Relaxed point defects in PbSn2GeTe4 (R3m)

Each is one defect in a periodic cell, named by the atoms that it adds and removes. Nearby atoms may have rearranged, and its site needn't be the most stable one. Unless it was free, the lattice is the bulk crystal's, which may come from another functional.

Te in place of one Sn atom (Ge7Pb7Sn13Te29, charge +2), relaxed in r2SCAN+rVV10:
56
Lattice="-11.0445 -3.8259 0 -8.8356 7.6519 0 -2.2089 -1.2753 -14.7259" pbc="T T T"
Pb -15.469 -1.284 -14.667
Pb -11.006 -1.327 -14.708
Te -8.808 -2.455 -12.863
Te -13.256 -2.437 -12.882
Te -19.915 1.386 -12.944
Te -15.502 1.38 -12.949
Te -11.059 1.374 -12.907
Te -6.646 1.395 -12.877
Te -13.288 5.189 -12.918
Sn -11.066 -3.893 -10.964
Sn -10.999 3.785 -11.007
Sn -17.659 -0.082 -10.922
Sn -13.263 -0.067 -10.941
Sn -8.835 -0.082 -10.898
Sn -4.411 -0.115 -10.921
Te -15.458 3.629 -10.65
Te -15.497 -1.183 -9.205
Te -11.102 -1.171 -9.205
Te -8.88 2.665 -9.219
Te -11.059 6.466 -9.202
Te -6.65 -1.153 -9.131
Te -17.732 2.642 -9.117
Te -13.275 2.668 -9.143
Ge -13.172 -2.754 -7.414
Ge -15.41 1.032 -7.395
Ge -10.999 1.04 -7.391
Ge -6.563 1.113 -7.367
Ge -8.824 4.856 -7.389
Ge -8.746 -2.669 -7.301
Ge -13.216 5.045 -7.324
Te -11.034 -3.749 -5.885
Te -13.267 0.058 -5.872
Te -8.856 0.076 -5.894
Te -4.445 0.076 -5.895
Te -11.067 3.942 -5.858
Te -6.633 3.903 -5.885
Te -15.473 3.914 -5.831
Sn -11.04 -1.375 -3.893
Sn -6.613 -1.376 -3.865
Sn -13.205 2.425 -3.89
Sn -17.647 2.472 -3.885
Sn -8.816 2.463 -3.864
Sn -4.398 2.475 -3.879
Sn -10.995 6.321 -3.847
Te -15.483 1.365 -2.186
Te -11.028 1.373 -2.164
Te -6.637 1.371 -2.17
Te -13.264 5.192 -2.154
Te -8.874 -2.459 -2.145
Te -2.233 1.424 -2.137
Te -8.854 5.193 -2.139
Pb -15.461 3.798 -0.053
Pb -4.403 -0.049 -0.034
Pb -11.027 3.772 -0.026
Pb -6.606 3.772 -0.007
Pb -8.861 7.617 -0.017

Te in place of one Sn atom (Ge7Pb7Sn13Te29, charge -2), loosely relaxed in r2SCAN+rVV10:
56
Lattice="-11.0445 -3.8259 0 -8.8356 7.6519 0 -2.2089 -1.2753 -14.7259" pbc="T T T"
Pb -11.165 6.306 -14.695
Te -15.488 1.218 -13.119
Te -8.95 -2.401 -13.048
Te -13.285 -2.455 -12.85
Te -19.941 1.409 -12.912
Te -11.051 1.401 -12.862
Te -6.642 1.423 -12.866
Te -13.415 5.134 -12.816
Sn -11.038 -3.848 -10.956
Sn -17.636 -0.038 -10.95
Sn -13.293 -0.049 -10.955
Sn -8.783 -0.135 -10.904
Sn -4.427 -0.125 -10.903
Te -15.627 3.747 -10.917
Sn -11.048 3.709 -10.903
Te -15.501 -1.153 -9.17
Te -11.089 -1.152 -9.203
Te -8.825 2.626 -9.2
Te -11.036 6.487 -9.191
Te -17.659 2.747 -9.141
Te -6.637 -1.123 -9.008
Te -13.085 2.492 -8.971
Ge -11.132 1.235 -7.484
Ge -13.165 -2.755 -7.406
Ge -8.729 -2.666 -7.364
Ge -15.395 1.102 -7.421
Ge -13.201 4.853 -7.433
Ge -8.772 4.859 -7.356
Ge -6.571 1.072 -7.345
Te -11.042 -3.765 -5.878
Te -13.272 0.063 -5.863
Te -11.023 3.878 -5.868
Te -4.393 0.047 -5.844
Te -8.804 0.079 -5.767
Te -15.457 3.931 -5.813
Te -6.627 3.934 -5.816
Sn -10.995 -1.344 -3.953
Sn -6.693 -1.305 -3.924
Sn -17.635 2.45 -3.871
Sn -13.231 2.444 -3.926
Sn -4.403 2.431 -3.919
Sn -8.833 2.451 -3.924
Sn -11.035 6.361 -3.879
Te -15.464 1.338 -2.157
Te -2.224 1.313 -2.23
Te -11.085 1.36 -2.179
Te -8.899 -2.452 -2.097
Te -6.665 1.4 -2.103
Te -13.262 5.212 -2.123
Te -8.845 5.213 -2.095
Pb -13.247 -0.019 -0.055
Pb -8.872 -0.007 -0.105
Pb -4.455 -0.043 -0.075
Pb -15.468 3.795 -0.071
Pb -11.058 3.758 -0.067
Pb -6.625 3.809 -0.019

Te in place of one Sn atom (Ge7Pb7Sn13Te29, charge +1, atomic moments summing to 0.6 μB), relaxed in r2SCAN+rVV10:
56
Lattice="-11.0445 -3.8259 0 -8.8356 7.6519 0 -2.2089 -1.2753 -14.7259" pbc="T T T"
Pb -10.99 -1.341 -14.686
Te -15.5 1.248 -13.075
Te -13.25 -2.438 -12.875
Te -19.927 1.399 -12.933
Te -11.057 1.381 -12.904
Te -6.651 1.394 -12.885
Te -13.306 5.173 -12.885
Te -8.795 -2.48 -12.845
Sn -11.061 -3.875 -10.964
Sn -10.993 3.774 -10.988
Sn -17.649 -0.072 -10.934
Sn -13.266 -0.063 -10.943
Sn -8.812 -0.081 -10.887
Sn -4.416 -0.107 -10.913
Te -15.459 3.62 -10.679
Te -15.501 -1.173 -9.187
Te -11.099 -1.165 -9.206
Te -8.859 2.661 -9.211
Te -11.061 6.471 -9.201
Te -6.641 -1.073 -9.067
Te -17.718 2.662 -9.117
Te -13.289 2.682 -9.142
Ge -13.168 -2.749 -7.406
Ge -15.42 1.051 -7.388
Ge -10.996 1.056 -7.381
Ge -6.562 1.129 -7.378
Ge -8.809 4.876 -7.375
Ge -8.739 -2.662 -7.323
Ge -13.217 5.029 -7.338
Te -11.032 -3.752 -5.884
Te -13.27 0.056 -5.878
Te -8.872 0.095 -5.867
Te -4.427 0.078 -5.878
Te -11.068 3.919 -5.883
Te -6.64 3.944 -5.853
Te -15.469 3.938 -5.825
Sn -11.032 -1.379 -3.901
Sn -6.616 -1.358 -3.868
Sn -13.205 2.432 -3.885
Sn -17.644 2.474 -3.873
Sn -8.82 2.48 -3.864
Sn -4.409 2.455 -3.891
Sn -11.005 6.325 -3.879
Te -2.245 1.33 -2.201
Te -15.469 1.357 -2.164
Te -11.04 1.359 -2.154
Te -13.269 5.201 -2.156
Te -8.877 -2.446 -2.136
Te -6.655 1.389 -2.139
Te -8.854 5.207 -2.134
Pb -15.46 3.774 -0.062
Pb -4.411 -0.052 -0.014
Pb -13.252 -0.047 -0.018
Pb -11.036 3.755 -0.03
Pb -6.609 3.786 -0.014
Pb -8.878 7.615 -0.002

Te in place of one Ge atom (Ge6Pb7Sn14Te29, charge +2), relaxed in r2SCAN+rVV10:
56
Lattice="-11.0445 -3.8259 0 -8.8356 7.6519 0 -2.2089 -1.2753 -14.7259" pbc="T T T"
Pb -15.453 -1.287 -14.721
Pb -8.809 2.534 -14.709
Pb -11.032 6.347 -14.716
Te -13.267 -2.413 -12.904
Te -8.866 -2.421 -12.905
Te -19.902 1.402 -12.891
Te -15.497 1.41 -12.92
Te -11.049 1.385 -12.909
Te -6.636 1.383 -12.903
Te -13.284 5.214 -12.914
Sn -15.477 3.761 -10.955
Sn -11.001 -3.894 -10.935
Sn -17.654 -0.095 -10.922
Sn -13.252 -0.118 -10.886
Sn -8.839 -0.055 -10.926
Sn -4.406 -0.083 -10.926
Sn -11.002 3.749 -10.948
Te -13.291 2.547 -9.262
Te -15.491 -1.193 -9.175
Te -11.061 -1.175 -9.176
Te -6.652 -1.171 -9.18
Te -8.856 2.65 -9.19
Te -17.707 2.65 -9.199
Te -11.024 6.476 -9.215
Ge -13.188 -2.747 -7.397
Ge -8.848 -2.747 -7.406
Ge -15.405 1.053 -7.383
Ge -10.967 1.08 -7.395
Ge -6.571 1.074 -7.388
Ge -8.725 4.926 -7.439
Te -13.194 4.85 -7.307
Te -11.067 -3.761 -5.857
Te -13.268 0.075 -5.87
Te -8.847 0.084 -5.853
Te -6.634 3.904 -5.859
Te -4.424 0.097 -5.836
Te -15.64 3.848 -5.762
Te -10.914 3.871 -5.788
Sn -11.023 -1.364 -3.905
Sn -17.669 2.412 -3.88
Sn -13.227 2.434 -3.886
Sn -8.829 2.422 -3.903
Sn -4.392 2.503 -3.881
Sn -6.622 -1.339 -3.835
Sn -11.023 6.345 -3.804
Te -8.868 -2.461 -2.156
Te -15.477 1.382 -2.169
Te -11.06 1.382 -2.15
Te -6.67 1.409 -2.184
Te -2.25 1.4 -2.155
Te -13.278 5.2 -2.129
Te -8.848 5.213 -2.134
Pb -8.841 -0.041 -0.035
Pb -4.407 -0.031 -0.019
Pb -15.471 3.828 -0.011
Pb -11.031 3.781 -0.007
